Relaxed point defects in BeSnAsP (Cc)

Each is one defect in a periodic cell, named by the atoms that it adds and removes. Nearby atoms may have rearranged, and its site needn't be the most stable one. Unless it was free, the lattice is the bulk crystal's, which may come from another functional.

Na in place of one Be atom (As12Be11NaP12Sn12, charge +1), loosely relaxed in r2SCAN:
48
Lattice="-3.8721 -7.7935 5.5333 3.8721 -7.7935 -5.5333 7.8281 -3.8967 5.5293" pbc="T T T"
Sn 5.951 -8.725 -2.751
Sn 2 -5.033 -2.673
P 4.165 -12.417 -1.369
As 3.71 -8.974 -1.423
Sn 3.887 -6.795 -0.062
Be 3.869 -10.748 -0.012
Be -0.002 -6.878 0.037
Sn 0.168 -3.047 -0.02
Sn 7.871 -10.665 0.064
Sn 0.064 -10.612 0.114
P 5.952 -7.09 1.292
P 6.175 -14.759 1.398
As 1.877 -14.341 1.434
P 2.186 -10.852 1.442
As 5.635 -10.526 1.393
As 1.769 -6.566 1.403
P 2.248 -3.059 1.397
P 9.894 -10.954 1.48
Sn 5.908 -4.966 2.583
Be 5.832 -8.729 2.743
Be 5.871 -16.421 2.762
Sn 5.961 -12.685 2.808
Be 1.987 -12.557 2.798
Be 9.696 -12.605 2.815
Sn 2.121 -8.729 2.791
Be 1.989 -4.751 2.756
Sn -1.845 -4.734 2.821
Be -1.628 -8.337 2.853
As 7.63 -16.622 4.15
P 4.18 -16.383 4.176
As 3.749 -12.841 4.18
P 8.027 -12.453 4.237
P 0.258 -12.445 4.159
As 7.606 -9.072 4.152
As -0.024 -8.889 4.229
P 4.202 -8.558 4.177
As 3.808 -5.043 4.154
Be 3.756 -14.694 5.474
Be 0.045 -10.76 5.534
Be 3.975 -6.866 5.514
Sn 4.032 -10.659 5.554
Sn 0.184 -6.682 5.617
As 5.771 -6.515 6.835
P 6.142 -10.73 6.934
As 1.844 -10.462 6.929
As 5.436 -14.546 7.026
P 4.473 -13.284 8.867
Na 4.03 -11.349 10.687

Na in place of one Be atom (As12Be11NaP12Sn12, charge +3), relaxed in r2SCAN:
48
Lattice="-3.8721 -7.7935 5.5333 3.8721 -7.7935 -5.5333 7.8281 -3.8967 5.5293" pbc="T T T"
Be 1.921 -8.723 -2.735
Sn 1.918 -4.945 -2.723
Sn 5.987 -8.796 -2.522
P 4.088 -12.399 -1.389
As 3.683 -8.926 -1.356
Sn 0.03 -10.668 -0.035
Be 3.852 -10.743 0.004
Sn 3.91 -6.749 0.003
Sn 0.08 -2.855 0.002
Sn 7.959 -10.8 0.082
Na 0.7 -14.773 0.283
As 5.677 -10.549 1.349
P 6.028 -7.073 1.32
P 6.259 -14.857 1.376
P 2.109 -10.729 1.37
As 1.711 -6.473 1.37
P 2.17 -2.963 1.425
P 9.997 -10.936 1.485
As 2.595 -14.076 2.191
Be 5.856 -16.557 2.72
Sn 6.11 -12.72 2.698
Be 1.551 -12.242 2.719
Be 5.807 -8.725 2.72
Sn 5.849 -4.953 2.675
Sn -1.838 -4.896 2.671
Sn 1.955 -8.639 2.764
Be 1.919 -4.701 2.769
As 7.678 -16.707 4.009
As 3.929 -13.157 4.085
As 7.558 -8.951 4.136
P 4.113 -8.595 4.067
As 3.718 -5.106 4.128
P 4.278 -16.516 4.248
P 0.09 -12.375 4.234
P 8.103 -12.434 4.153
As -0.225 -8.847 4.212
Sn 3.906 -10.7 5.413
Be 7.799 -10.756 5.511
Be 3.995 -6.949 5.478
Be 3.927 -14.852 5.593
Be -0.068 -10.675 5.556
Sn 0.313 -6.668 5.569
P 6.064 -10.918 6.784
As 5.689 -14.459 6.922
As 1.762 -10.534 6.852
As 5.717 -6.555 6.857
Be 5.938 -12.534 8.211
P 4.17 -12.707 9.355

Na in place of one Be atom (As12Be11NaP12Sn12, atomic moments summing to 0.5 μB), loosely relaxed in r2SCAN:
48
Lattice="-3.8721 -7.7935 5.5333 3.8721 -7.7935 -5.5333 7.8281 -3.8967 5.5293" pbc="T T T"
Sn 5.965 -8.746 -2.736
Sn 2.004 -4.899 -2.709
P 4.135 -12.431 -1.391
As 3.718 -8.972 -1.413
Be 3.879 -10.76 -0.011
Sn 0.111 -10.712 -0.004
Be 0.008 -6.894 0.002
Sn 3.948 -6.795 -0.043
Sn 0.1 -2.955 0.035
Sn 7.875 -10.657 0.068
P 6.035 -7.048 1.328
P 6.133 -14.767 1.363
P 2.201 -10.881 1.401
As 5.639 -10.51 1.388
As 1.788 -6.583 1.385
P 2.226 -3.063 1.395
As 1.948 -14.335 1.503
P 9.839 -10.905 1.548
Be 5.827 -16.44 2.714
Be -1.774 -8.675 2.657
Sn 5.853 -4.931 2.663
Sn -1.821 -4.825 2.738
Sn 5.961 -12.689 2.788
Be 9.694 -12.601 2.82
Be 2.009 -12.536 2.819
Sn 2.066 -8.767 2.769
Be 5.84 -8.705 2.756
Be 1.962 -4.759 2.753
As 7.652 -16.627 3.987
P 4.187 -16.374 4.186
As 3.768 -12.832 4.19
P 0.262 -12.452 4.163
P 8.044 -12.479 4.202
As 7.623 -9.007 4.168
As -0.12 -8.929 4.163
P 4.165 -8.558 4.157
As 3.741 -5.035 4.167
Na 7.879 -18.906 5.338
Be 3.899 -14.671 5.526
Be 0.033 -10.762 5.516
Be 3.945 -6.87 5.509
Sn 4.043 -10.654 5.554
Sn 0.152 -6.726 5.556
As 5.724 -14.446 6.892
P 6.157 -10.845 6.91
As 1.821 -10.476 6.9
As 5.722 -6.545 6.876
P 4.249 -13.045 9.184

Na in place of one Be atom (As12Be11NaP12Sn12, charge +2, atomic moments summing to 0.6 μB), relaxed in r2SCAN:
48
Lattice="-3.8721 -7.7935 5.5333 3.8721 -7.7935 -5.5333 7.8281 -3.8967 5.5293" pbc="T T T"
Sn 5.992 -8.808 -2.522
P 4.081 -12.401 -1.4
As 3.68 -8.929 -1.356
Be 3.858 -10.751 0.006
Sn 3.914 -6.748 0.012
Sn 0.073 -2.859 -0.011
Sn 7.963 -10.804 0.065
Na 0.658 -14.762 0.334
As 5.684 -10.55 1.342
P 6.041 -7.06 1.32
P 6.248 -14.853 1.361
P 2.106 -10.737 1.367
As 1.708 -6.477 1.366
P 2.166 -2.968 1.418
P 9.965 -10.928 1.52
As 2.595 -14.083 2.193
Be 5.886 -16.54 2.716
Sn 6.122 -12.718 2.689
Be 1.559 -12.245 2.722
Be 5.811 -8.728 2.705
Sn -1.861 -4.883 2.674
Sn 5.879 -4.945 2.673
Be 9.736 -12.617 2.792
Sn 9.735 -8.818 2.795
Sn 1.953 -8.643 2.76
Be 1.928 -4.702 2.77
As 7.68 -16.747 4.05
As 3.938 -13.15 4.079
As 7.552 -8.945 4.148
P 4.114 -8.598 4.062
As 3.733 -5.109 4.112
P 4.283 -16.519 4.234
P 0.089 -12.377 4.231
P 8.096 -12.449 4.176
As -0.234 -8.851 4.201
Sn 3.918 -10.697 5.421
Sn 7.855 -14.586 5.469
Be 7.785 -10.752 5.5
Be 3.996 -6.936 5.464
Be 3.944 -14.856 5.578
Be -0.058 -10.676 5.559
Sn 0.305 -6.67 5.558
P 6.065 -10.915 6.805
As 5.705 -14.441 6.911
As 1.774 -10.53 6.856
As 5.72 -6.566 6.867
Be 5.91 -12.564 8.196
P 4.17 -12.659 9.412

Na in place of one Be atom (As24Be23NaP24Sn24, charge -1), relaxed in r2SCAN:
96
Lattice="-11.7282 0 -5.5279 -0.0559 7.7935 -11.064 -0.0559 -7.7935 -11.064" pbc="T T T"
Sn -9.74 -0.991 -24.875
P -7.649 -0.785 -23.48
Be -11.804 -2.983 -22.128
Be -7.948 0.89 -22.107
Sn -11.738 1.003 -22.134
Sn -3.978 1.014 -22.101
As -9.985 -2.693 -20.771
P -9.645 0.768 -20.739
As -6.186 1.199 -20.743
P -2.11 0.752 -20.514
Sn -9.741 -4.881 -19.39
Sn -5.869 -0.995 -19.37
Sn -9.77 2.89 -19.37
Be -2.136 -0.955 -19.259
Be -9.856 -0.906 -19.35
Be -5.969 2.993 -19.345
P -7.646 -4.673 -17.973
As -8.057 -1.197 -17.973
As -0.243 -1.188 -17.991
P -11.552 -0.757 -17.969
P -7.673 3.129 -17.969
P -3.815 -0.805 -17.92
As -4.203 2.72 -17.942
Be -7.885 -3.003 -16.579
Sn -11.676 -2.879 -16.617
Sn -3.939 -2.907 -16.583
Be -4.01 0.903 -16.571
Sn -7.798 1.005 -16.6
Be -7.894 4.806 -16.579
Sn -11.693 4.851 -16.63
Sn -3.932 4.898 -16.595
P -1.813 -3.105 -15.258
P -1.824 4.632 -15.259
P -9.584 -3.125 -15.205
As -6.109 -2.734 -15.177
P -5.704 0.77 -15.199
As -9.989 1.196 -15.206
As -2.203 1.181 -15.213
P -9.598 4.684 -15.209
As -6.105 5.101 -15.189
As -9.74 -6.538 -15.048
Be -2.039 -4.743 -13.872
Sn -5.813 -4.938 -13.826
Sn -9.715 -1.008 -13.835
Sn -1.917 -1.016 -13.839
Be -5.921 -0.909 -13.812
Sn -5.83 2.892 -13.83
Be -9.818 3.007 -13.819
Be -2.031 2.984 -13.828
Be -5.898 6.897 -13.804
Be -9.753 -4.745 -13.74
As -0.237 -4.92 -12.591
As -0.236 2.657 -12.454
As -7.979 -5.082 -12.41
P -11.533 -4.676 -12.445
P -3.718 -4.671 -12.436
As -4.113 -1.196 -12.447
P -7.614 -0.775 -12.439
As -8.018 2.713 -12.442
P -11.52 3.123 -12.441
P -3.728 3.124 -12.441
As -4.101 6.606 -12.438
Sn -7.689 -2.904 -11.073
Be -7.841 0.907 -11.061
Be -0.057 0.894 -11.062
Sn -11.637 1.002 -11.063
Sn -3.853 1.001 -11.069
Sn -7.73 4.906 -11.063
Na -0.073 -6.998 -11.022
Be -3.938 -2.994 -11.045
Be -3.951 4.801 -11.049
As -9.903 -2.746 -9.751
As -2.138 -2.714 -9.679
P -9.532 0.774 -9.689
P -1.755 0.767 -9.677
As -6.046 1.19 -9.678
P -5.645 4.666 -9.662
As -2.153 5.093 -9.683
P -5.624 -3.114 -9.65
Be -9.714 -0.981 -8.389
Sn -1.954 -4.887 -8.251
Sn -5.774 -0.998 -8.284
Be -1.98 -0.914 -8.291
Sn -1.89 2.894 -8.309
Be -5.883 2.991 -8.278
P -11.441 -1.073 -7.16
As -7.978 -1.184 -6.91
As -0.18 -1.194 -6.917
P -3.672 -0.78 -6.903
As -4.081 2.695 -6.913
Be -0.032 -3.009 -5.536
Be -3.866 0.9 -5.523
Sn -7.659 1.008 -5.51
P -5.547 0.754 -4.152
As -2.093 1.189 -4.144
Sn -1.872 -1.056 -2.82
